Relaxed structures from a DFT study of HF adsorbed on hydroxylated monoclinic HfO2(001), with 7.6 bridging OH per nm²

They can include metastable forms and reference structures, such as a clean host or a free molecule. Learned potentials proposed many of the starting structures, and made any amorphous part.

A slab (FH17Hf32O72), relaxed in r2SCAN+rVV10 with the first 36 atoms held:
122
Lattice="10.179 0 0 0 10.3684 0 0 0 28" pbc="T T F"
H 3.292 1.962 5
H 8.381 1.962 5.001
H 3.289 7.146 5
H 8.379 7.145 5
O 3.831 1.323 5.473
O 8.92 1.323 5.473
O 3.829 6.508 5.472
O 8.919 6.507 5.472
H 0.565 0.193 5.641
H 5.654 0.192 5.641
H 0.564 5.377 5.64
H 5.653 5.374 5.643
O 4.339 3.885 5.775
O 9.429 3.885 5.775
O 4.34 9.069 5.774
O 9.429 9.069 5.774
O 1.188 0.791 6.1
O 6.277 0.791 6.099
O 1.187 5.975 6.099
O 6.276 5.973 6.1
Hf 2.993 4.966 6.691
Hf 8.083 4.966 6.691
Hf 2.994 10.15 6.691
Hf 8.083 10.15 6.691
Hf 5.069 2.405 6.925
Hf 10.159 2.406 6.925
Hf 5.069 7.59 6.924
Hf 10.158 7.59 6.924
O 1.733 3.438 7.218
O 6.823 3.437 7.218
O 1.733 8.621 7.218
O 6.823 8.621 7.218
O 3.591 1.225 8.029
O 8.681 1.225 8.029
O 3.591 6.409 8.028
O 8.681 6.409 8.028
O 4.033 3.885 8.307
O 9.124 3.885 8.306
O 4.031 9.069 8.318
O 9.126 9.073 8.317
O 0.815 1.643 8.844
O 5.909 1.634 8.826
O 0.815 6.83 8.833
O 5.91 6.823 8.819
Hf 2.465 2.773 9.202
Hf 7.553 2.766 9.197
Hf 2.456 7.964 9.212
Hf 7.551 7.955 9.198
Hf 4.692 5.409 9.648
Hf 9.791 5.397 9.643
Hf 4.698 0.218 9.655
Hf 9.803 0.212 9.672
O 6.376 4.25 9.937
O 1.295 4.255 9.942
O 1.306 9.447 9.97
O 6.384 9.438 9.951
O 3.128 1.326 10.609
O 8.22 1.325 10.615
O 3.122 6.516 10.6
O 8.226 6.509 10.581
O 3.615 3.841 10.867
O 8.703 3.834 10.859
O 3.63 9.036 10.901
O 8.711 9.022 10.884
O 5.468 0.924 11.509
O 0.364 6.083 11.52
O 5.464 6.123 11.489
O 0.357 0.889 11.569
Hf 2.054 4.944 11.815
Hf 7.142 4.97 11.781
Hf 7.132 10.127 11.818
Hf 2.088 10.143 11.878
Hf 4.258 2.376 12.27
Hf 9.353 2.39 12.271
Hf 4.28 7.588 12.287
Hf 9.415 7.585 12.259
O 0.818 3.514 12.622
O 5.903 3.566 12.636
O 0.9 8.678 12.623
O 5.968 8.682 12.628
O 7.84 6.46 13.139
O 2.698 1.311 13.2
O 7.755 1.271 13.222
O 2.708 6.469 13.171
O 3.141 3.948 13.415
O 8.228 3.957 13.395
O 8.293 9.121 13.445
O 3.214 9.151 13.517
O 5.018 1.738 14.188
O 5.06 6.808 14.184
O 9.99 1.78 14.29
O 10.115 6.939 14.257
Hf 1.635 2.738 14.529
Hf 6.703 2.831 14.46
Hf 6.785 7.869 14.499
Hf 1.715 7.955 14.549
Hf 8.827 0.163 14.782
Hf 3.744 5.361 14.777
Hf 8.879 5.384 14.753
Hf 3.773 0.278 15.035
O 5.498 9.291 15.306
O 0.438 9.604 15.264
O 0.498 4.411 15.352
O 5.572 4.385 15.373
H 1.072 10.296 15.615
O 2.151 1.217 15.692
O 2.424 6.45 15.717
O 7.54 6.447 15.706
O 7.408 1.295 15.815
H 1.133 5.032 15.768
H 6.208 4.995 15.801
O 2.957 3.746 15.936
O 8.032 3.796 15.902
O 7.959 9.054 16.028
O 2.812 9.014 16.072
H 5.824 9.548 16.176
H 6.702 0.97 16.398
H 3.444 3.143 16.507
H 8.521 3.205 16.477
H 8.504 8.417 16.499
H 3.308 8.372 16.585
F 4.751 0.883 16.701

A slab (FH17Hf32O72), relaxed in r2SCAN+rVV10 with the first 36 atoms held:
122
Lattice="10.179 0 0 0 10.3684 0 0 0 28" pbc="T T F"
H 3.292 1.962 5
H 8.381 1.962 5.001
H 3.289 7.146 5
H 8.379 7.145 5
O 3.831 1.323 5.473
O 8.92 1.323 5.473
O 3.829 6.508 5.472
O 8.919 6.507 5.472
H 0.565 0.193 5.641
H 5.654 0.192 5.641
H 0.564 5.377 5.64
H 5.653 5.374 5.643
O 4.339 3.885 5.775
O 9.429 3.885 5.775
O 4.34 9.069 5.774
O 9.429 9.069 5.774
O 1.188 0.791 6.1
O 6.277 0.791 6.099
O 1.187 5.975 6.099
O 6.276 5.973 6.1
Hf 2.993 4.966 6.691
Hf 8.083 4.966 6.691
Hf 2.994 10.15 6.691
Hf 8.083 10.15 6.691
Hf 5.069 2.405 6.925
Hf 10.159 2.406 6.925
Hf 5.069 7.59 6.924
Hf 10.158 7.59 6.924
O 1.733 3.438 7.218
O 6.823 3.437 7.218
O 1.733 8.621 7.218
O 6.823 8.621 7.218
O 3.591 1.225 8.029
O 8.681 1.225 8.029
O 3.591 6.409 8.028
O 8.681 6.409 8.028
O 4.034 3.885 8.307
O 9.124 3.886 8.307
O 4.03 9.072 8.317
O 9.129 9.072 8.31
O 0.821 1.639 8.836
O 5.9 1.643 8.836
O 0.815 6.828 8.83
O 5.906 6.829 8.829
Hf 2.468 2.771 9.205
Hf 7.552 2.768 9.195
Hf 2.456 7.963 9.206
Hf 7.554 7.956 9.198
Hf 4.701 5.402 9.648
Hf 9.784 5.402 9.647
Hf 4.695 0.218 9.662
Hf 9.805 0.212 9.661
O 1.293 4.255 9.937
O 6.387 4.259 9.933
O 6.386 9.447 9.933
O 1.307 9.444 9.972
O 3.119 1.328 10.636
O 8.227 1.325 10.596
O 3.125 6.515 10.594
O 8.22 6.512 10.59
O 3.621 3.836 10.862
O 8.703 3.839 10.866
O 3.623 9.033 10.895
O 8.717 9.022 10.869
O 0.372 0.904 11.546
O 5.452 0.9 11.527
O 0.37 6.095 11.51
O 5.446 6.088 11.518
Hf 7.133 4.944 11.809
Hf 2.066 4.966 11.788
Hf 7.139 10.116 11.81
Hf 2.077 10.139 11.873
Hf 4.284 2.384 12.289
Hf 9.344 2.382 12.25
Hf 4.285 7.591 12.278
Hf 9.392 7.581 12.263
O 0.824 3.537 12.615
O 5.928 3.521 12.618
O 0.889 8.678 12.624
O 5.969 8.658 12.593
O 7.776 1.265 13.159
O 7.82 6.446 13.153
O 2.712 6.469 13.167
O 2.685 1.293 13.292
O 8.247 3.927 13.433
O 3.146 3.966 13.396
O 8.269 9.111 13.419
O 3.214 9.142 13.494
O 5.005 1.755 14.213
O 10.063 1.757 14.223
O 5.023 6.886 14.238
O 10.108 6.916 14.244
Hf 1.602 2.823 14.454
Hf 1.7 7.929 14.533
Hf 6.79 7.9 14.505
Hf 6.77 2.751 14.551
Hf 8.81 0.202 14.774
Hf 3.758 5.375 14.772
Hf 8.847 5.385 14.776
Hf 3.819 0.248 14.958
O 5.596 9.505 15.227
O 0.515 4.426 15.338
O 0.423 9.523 15.293
O 5.567 4.372 15.361
O 7.529 1.323 15.717
H 1.147 5.084 15.72
O 2.39 6.408 15.712
O 7.51 6.459 15.706
H 1.027 10.148 15.743
O 2.045 1.223 15.796
H 6.193 4.97 15.817
O 2.977 3.697 15.911
H 6.091 9.982 15.916
O 8.031 3.854 15.991
O 2.856 9.004 16.011
O 7.971 9.022 15.983
H 3.657 3.13 16.295
H 8.513 3.191 16.49
H 8.52 8.392 16.457
F 4.378 0.952 16.733
H 2.317 1.414 16.702
H 3.258 8.458 16.689

A slab (FH17Hf32O72), relaxed in r2SCAN+rVV10 with the first 36 atoms held:
122
Lattice="10.179 0 0 0 10.3684 0 0 0 28" pbc="T T F"
H 3.292 1.962 5
H 8.381 1.962 5.001
H 3.289 7.146 5
H 8.379 7.145 5
O 3.831 1.323 5.473
O 8.92 1.323 5.473
O 3.829 6.508 5.472
O 8.919 6.507 5.472
H 0.565 0.193 5.641
H 5.654 0.192 5.641
H 0.564 5.377 5.64
H 5.653 5.374 5.643
O 4.339 3.885 5.775
O 9.429 3.885 5.775
O 4.34 9.069 5.774
O 9.429 9.069 5.774
O 1.188 0.791 6.1
O 6.277 0.791 6.099
O 1.187 5.975 6.099
O 6.276 5.973 6.1
Hf 2.993 4.966 6.691
Hf 8.083 4.966 6.691
Hf 2.994 10.15 6.691
Hf 8.083 10.15 6.691
Hf 5.069 2.405 6.925
Hf 10.159 2.406 6.925
Hf 5.069 7.59 6.924
Hf 10.158 7.59 6.924
O 1.733 3.438 7.218
O 6.823 3.437 7.218
O 1.733 8.621 7.218
O 6.823 8.621 7.218
O 3.591 1.225 8.029
O 8.681 1.225 8.029
O 3.591 6.409 8.028
O 8.681 6.409 8.028
O 4.034 3.886 8.308
O 9.123 3.885 8.307
O 4.039 9.072 8.31
O 9.119 9.072 8.317
O 0.811 1.644 8.837
O 5.91 1.639 8.835
O 0.816 6.829 8.829
O 5.904 6.828 8.83
Hf 2.463 2.768 9.196
Hf 7.557 2.771 9.205
Hf 2.464 7.957 9.198
Hf 7.545 7.963 9.207
Hf 4.694 5.403 9.647
Hf 9.79 5.402 9.648
Hf 4.715 0.212 9.662
Hf 9.784 0.218 9.662
O 1.297 4.259 9.933
O 6.382 4.254 9.937
O 1.297 9.448 9.933
O 6.396 9.443 9.972
O 3.137 1.325 10.596
O 8.208 1.328 10.636
O 3.13 6.512 10.59
O 8.214 6.515 10.594
O 3.613 3.839 10.867
O 8.71 3.836 10.862
O 3.627 9.022 10.869
O 8.712 9.033 10.895
O 0.361 0.9 11.528
O 5.461 0.904 11.546
O 0.355 6.087 11.519
O 5.459 6.095 11.51
Hf 2.042 4.944 11.809
Hf 7.155 4.966 11.788
Hf 2.049 10.116 11.81
Hf 7.166 10.139 11.873
Hf 4.254 2.381 12.251
Hf 9.373 2.385 12.29
Hf 4.301 7.581 12.263
Hf 9.374 7.591 12.278
O 0.838 3.52 12.618
O 5.913 3.537 12.615
O 0.879 8.657 12.592
O 5.977 8.679 12.625
O 2.685 1.265 13.159
O 2.73 6.446 13.153
O 7.801 6.469 13.168
O 7.774 1.292 13.292
O 3.157 3.927 13.433
O 8.235 3.966 13.397
O 3.179 9.111 13.419
O 8.303 9.143 13.494
O 4.973 1.756 14.223
O 10.092 1.758 14.216
O 5.018 6.915 14.244
O 10.111 6.887 14.239
Hf 6.691 2.823 14.454
Hf 1.7 7.9 14.505
Hf 6.788 7.928 14.533
Hf 1.679 2.752 14.551
Hf 3.72 0.202 14.774
Hf 3.756 5.385 14.776
Hf 8.846 5.376 14.773
Hf 8.909 0.248 14.958
O 0.509 9.508 15.223
O 5.603 4.425 15.339
O 5.511 9.521 15.295
O 0.476 4.373 15.361
O 2.439 1.323 15.717
H 6.235 5.081 15.722
O 7.477 6.408 15.713
O 2.418 6.458 15.706
H 6.117 10.146 15.744
O 7.134 1.224 15.797
H 1.102 4.973 15.816
O 8.065 3.7 15.914
H 1.003 9.985 15.913
O 2.939 3.855 15.992
O 2.88 9.021 15.983
O 7.947 9.002 16.006
H 8.747 3.132 16.295
H 3.422 3.19 16.488
H 3.429 8.391 16.457
F 9.467 0.944 16.736
H 7.407 1.418 16.701
H 8.33 8.468 16.705

A slab (FH17Hf32O72), relaxed in r2SCAN+rVV10 with the first 36 atoms held:
122
Lattice="10.179 0 0 0 10.3684 0 0 0 28" pbc="T T F"
H 3.292 1.962 5
H 8.381 1.962 5.001
H 3.289 7.146 5
H 8.379 7.145 5
O 3.831 1.323 5.473
O 8.92 1.323 5.473
O 3.829 6.508 5.472
O 8.919 6.507 5.472
H 0.565 0.193 5.641
H 5.654 0.192 5.641
H 0.564 5.377 5.64
H 5.653 5.374 5.643
O 4.339 3.885 5.775
O 9.429 3.885 5.775
O 4.34 9.069 5.774
O 9.429 9.069 5.774
O 1.188 0.791 6.1
O 6.277 0.791 6.099
O 1.187 5.975 6.099
O 6.276 5.973 6.1
Hf 2.993 4.966 6.691
Hf 8.083 4.966 6.691
Hf 2.994 10.15 6.691
Hf 8.083 10.15 6.691
Hf 5.069 2.405 6.925
Hf 10.159 2.406 6.925
Hf 5.069 7.59 6.924
Hf 10.158 7.59 6.924
O 1.733 3.438 7.218
O 6.823 3.437 7.218
O 1.733 8.621 7.218
O 6.823 8.621 7.218
O 3.591 1.225 8.029
O 8.681 1.225 8.029
O 3.591 6.409 8.028
O 8.681 6.409 8.028
O 4.031 3.885 8.319
O 9.126 3.889 8.318
O 4.034 9.069 8.307
O 9.124 9.069 8.306
O 0.815 1.646 8.834
O 5.91 1.638 8.819
O 0.814 6.827 8.843
O 5.908 6.819 8.826
Hf 2.456 2.78 9.213
Hf 7.551 2.772 9.198
Hf 7.553 7.95 9.197
Hf 2.465 7.957 9.202
Hf 4.692 0.225 9.648
Hf 9.791 0.213 9.644
Hf 4.698 5.403 9.654
Hf 9.804 5.396 9.672
O 1.295 9.439 9.942
O 6.376 9.434 9.937
O 1.307 4.263 9.97
O 6.384 4.254 9.951
O 3.122 1.332 10.601
O 8.226 1.325 10.581
O 3.128 6.511 10.609
O 8.22 6.509 10.614
O 8.711 3.838 10.884
O 3.63 3.853 10.902
O 3.616 9.026 10.866
O 8.703 9.018 10.86
O 0.365 0.899 11.52
O 5.465 0.939 11.489
O 5.468 6.109 11.509
O 0.357 6.074 11.569
Hf 7.132 4.944 11.818
Hf 2.054 10.129 11.815
Hf 7.142 10.155 11.781
Hf 2.088 4.958 11.878
Hf 4.281 2.404 12.287
Hf 9.415 2.401 12.259
Hf 4.258 7.561 12.269
Hf 9.353 7.574 12.271
O 0.9 3.494 12.623
O 5.968 3.498 12.629
O 0.818 8.698 12.621
O 5.904 8.751 12.636
O 7.84 1.276 13.14
O 2.708 1.285 13.172
O 2.699 6.496 13.2
O 7.755 6.456 13.222
O 8.293 3.937 13.445
O 3.141 9.133 13.415
O 8.229 9.141 13.395
O 3.214 3.967 13.517
O 5.06 1.625 14.185
O 5.018 6.923 14.188
O 10.115 1.755 14.258
O 9.99 6.965 14.29
Hf 6.785 2.686 14.499
Hf 1.716 2.771 14.549
Hf 1.635 7.923 14.529
Hf 6.704 8.016 14.461
Hf 3.744 0.177 14.778
Hf 8.878 0.201 14.754
Hf 8.828 5.347 14.781
Hf 3.774 5.463 15.035
O 5.499 4.109 15.306
O 0.439 4.419 15.265
O 0.496 9.594 15.353
O 5.572 9.57 15.374
H 1.072 5.112 15.616
O 2.425 1.266 15.718
O 7.539 1.263 15.707
O 2.152 6.402 15.692
O 7.41 6.48 15.816
H 1.132 10.214 15.771
H 6.209 10.18 15.801
O 2.957 8.931 15.936
O 8.032 8.982 15.905
O 7.96 3.87 16.027
O 2.814 3.83 16.072
H 5.823 4.364 16.178
H 6.706 6.156 16.4
H 8.505 3.234 16.499
H 3.441 8.328 16.509
H 8.529 8.388 16.469
H 3.309 3.19 16.587
F 4.752 6.067 16.701

A slab (FH17Hf32O72), relaxed in r2SCAN+rVV10 with the first 36 atoms held:
122
Lattice="10.179 0 0 0 10.3684 0 0 0 28" pbc="T T F"
H 3.292 1.962 5
H 8.381 1.962 5.001
H 3.289 7.146 5
H 8.379 7.145 5
O 3.831 1.323 5.473
O 8.92 1.323 5.473
O 3.829 6.508 5.472
O 8.919 6.507 5.472
H 0.565 0.193 5.641
H 5.654 0.192 5.641
H 0.564 5.377 5.64
H 5.653 5.374 5.643
O 4.339 3.885 5.775
O 9.429 3.885 5.775
O 4.34 9.069 5.774
O 9.429 9.069 5.774
O 1.188 0.791 6.1
O 6.277 0.791 6.099
O 1.187 5.975 6.099
O 6.276 5.973 6.1
Hf 2.993 4.966 6.691
Hf 8.083 4.966 6.691
Hf 2.994 10.15 6.691
Hf 8.083 10.15 6.691
Hf 5.069 2.405 6.925
Hf 10.159 2.406 6.925
Hf 5.069 7.59 6.924
Hf 10.158 7.59 6.924
O 1.733 3.438 7.218
O 6.823 3.437 7.218
O 1.733 8.621 7.218
O 6.823 8.621 7.218
O 3.591 1.225 8.029
O 8.681 1.225 8.029
O 3.591 6.409 8.028
O 8.681 6.409 8.028
O 4.031 3.884 8.316
O 9.125 3.886 8.314
O 4.034 9.071 8.314
O 9.124 9.072 8.31
O 0.814 1.645 8.834
O 5.906 1.64 8.831
O 0.816 6.827 8.837
O 5.907 6.823 8.825
Hf 2.458 2.773 9.207
Hf 7.554 2.768 9.201
Hf 2.462 7.958 9.204
Hf 7.549 7.958 9.197
Hf 4.7 5.402 9.649
Hf 4.696 0.222 9.658
Hf 9.788 0.218 9.654
Hf 9.797 5.398 9.657
O 6.385 4.248 9.945
O 1.299 9.448 9.944
O 6.381 9.445 9.944
O 1.302 4.256 9.961
O 3.125 1.334 10.602
O 8.224 1.33 10.598
O 3.131 6.51 10.597
O 8.224 6.512 10.591
O 3.625 3.848 10.895
O 8.718 3.837 10.882
O 3.617 9.032 10.883
O 8.704 9.029 10.867
O 0.367 0.903 11.532
O 5.45 0.921 11.533
O 0.36 6.077 11.541
O 5.467 6.094 11.5
Hf 7.141 4.937 11.814
Hf 2.065 4.953 11.846
Hf 2.058 10.134 11.82
Hf 7.139 10.137 11.819
Hf 9.352 7.576 12.248
Hf 4.285 2.416 12.281
Hf 9.387 2.396 12.279
Hf 4.297 7.566 12.262
O 0.887 3.488 12.641
O 5.95 3.51 12.639
O 0.852 8.686 12.599
O 5.941 8.707 12.615
O 2.724 1.282 13.18
O 7.814 1.275 13.173
O 2.711 6.484 13.174
O 7.783 6.451 13.155
O 8.263 3.93 13.44
O 8.257 9.121 13.432
O 3.19 3.979 13.493
O 3.165 9.122 13.471
O 5.012 6.909 14.178
O 10.041 6.957 14.227
O 5 1.749 14.273
O 10.115 1.73 14.279
Hf 1.62 7.92 14.494
Hf 6.766 7.922 14.534
Hf 1.694 2.76 14.56
Hf 6.768 2.76 14.552
Hf 3.782 0.201 14.77
Hf 8.84 0.2 14.791
Hf 8.829 5.385 14.781
Hf 3.733 5.454 14.894
O 0.462 4.379 15.309
O 5.6 9.583 15.302
O 5.555 4.364 15.363
O 0.521 9.588 15.356
O 2.152 6.387 15.641
H 1.148 10.309 15.612
O 2.397 1.205 15.729
O 7.494 1.284 15.715
H 1.088 5.067 15.66
O 7.504 6.478 15.71
H 6.219 10.181 15.771
H 6.15 4.936 15.883
O 2.904 3.822 16.032
O 7.999 3.844 16.001
O 3.068 8.862 16.042
O 8.027 9.021 15.985
H 3.474 3.21 16.504
H 8.544 3.206 16.468
H 3.905 7.702 16.484
H 8.512 8.366 16.492
F 4.444 6.88 16.712
H 2.595 9.128 16.839

A slab (FH17Hf32O72), relaxed in r2SCAN+rVV10 with the first 36 atoms held:
122
Lattice="10.179 0 0 0 10.3684 0 0 0 28" pbc="T T F"
H 3.292 1.962 5
H 8.381 1.962 5.001
H 3.289 7.146 5
H 8.379 7.145 5
O 3.831 1.323 5.473
O 8.92 1.323 5.473
O 3.829 6.508 5.472
O 8.919 6.507 5.472
H 0.565 0.193 5.641
H 5.654 0.192 5.641
H 0.564 5.377 5.64
H 5.653 5.374 5.643
O 4.339 3.885 5.775
O 9.429 3.885 5.775
O 4.34 9.069 5.774
O 9.429 9.069 5.774
O 1.188 0.791 6.1
O 6.277 0.791 6.099
O 1.187 5.975 6.099
O 6.276 5.973 6.1
Hf 2.993 4.966 6.691
Hf 8.083 4.966 6.691
Hf 2.994 10.15 6.691
Hf 8.083 10.15 6.691
Hf 5.069 2.405 6.925
Hf 10.159 2.406 6.925
Hf 5.069 7.59 6.924
Hf 10.158 7.59 6.924
O 1.733 3.438 7.218
O 6.823 3.437 7.218
O 1.733 8.621 7.218
O 6.823 8.621 7.218
O 3.591 1.225 8.029
O 8.681 1.225 8.029
O 3.591 6.409 8.028
O 8.681 6.409 8.028
O 4.034 3.887 8.311
O 9.124 3.887 8.31
O 4.036 9.071 8.311
O 9.12 9.071 8.32
O 0.814 1.644 8.836
O 5.906 1.642 8.833
O 0.816 6.827 8.831
O 5.904 6.829 8.834
Hf 2.463 2.77 9.202
Hf 7.552 2.772 9.201
Hf 2.463 7.956 9.2
Hf 7.549 7.957 9.207
Hf 4.705 0.216 9.657
Hf 9.788 0.219 9.658
Hf 4.698 5.401 9.653
Hf 9.789 5.404 9.653
O 1.295 4.256 9.945
O 6.386 4.259 9.943
O 1.3 9.447 9.941
O 6.392 9.443 9.956
O 3.133 1.325 10.599
O 8.22 1.329 10.595
O 3.131 6.513 10.593
O 8.218 6.514 10.6
O 3.617 3.84 10.875
O 8.712 3.841 10.871
O 3.628 9.023 10.873
O 8.71 9.029 10.904
O 0.362 0.904 11.536
O 5.458 0.901 11.534
O 0.361 6.088 11.526
O 5.453 6.09 11.529
Hf 2.054 4.946 11.816
Hf 7.143 4.95 11.818
Hf 2.051 10.125 11.818
Hf 7.154 10.137 11.838
Hf 4.272 2.388 12.269
Hf 9.382 2.409 12.265
Hf 4.298 7.589 12.264
Hf 9.372 7.573 12.283
O 0.858 3.518 12.633
O 5.936 3.509 12.615
O 0.867 8.669 12.601
O 5.971 8.686 12.633
O 2.688 1.272 13.172
O 7.826 1.287 13.165
O 2.736 6.456 13.159
O 7.789 6.465 13.179
O 3.171 3.939 13.443
O 8.253 3.95 13.425
O 3.18 9.122 13.429
O 8.274 9.135 13.519
O 4.976 1.752 14.238
O 10.109 6.899 14.241
O 10.078 1.785 14.286
O 5.015 6.943 14.275
Hf 6.744 2.75 14.512
Hf 1.695 7.919 14.51
Hf 1.682 2.768 14.562
Hf 6.748 7.965 14.566
Hf 3.726 0.214 14.793
Hf 8.858 0.262 14.832
Hf 3.757 5.392 14.787
Hf 8.836 5.389 14.786
O 0.496 9.524 15.237
O 5.574 4.391 15.336
O 5.56 9.592 15.337
O 0.476 4.399 15.357
O 7.336 1.223 15.656
O 2.427 1.328 15.731
O 2.41 6.468 15.708
O 7.544 6.524 15.732
H 6.188 10.286 15.667
H 6.19 4.949 15.845
H 1.1 5.011 15.799
H 1.016 10.004 15.904
O 8.001 3.808 15.964
O 2.925 3.867 16.006
O 2.894 9.025 15.988
O 8.029 9.054 16.158
H 8.557 8.271 16.363
H 3.442 3.205 16.472
H 8.496 3.212 16.531
H 3.408 8.396 16.497
H 8.681 10.074 17.117
F 9.342 0.44 17.187
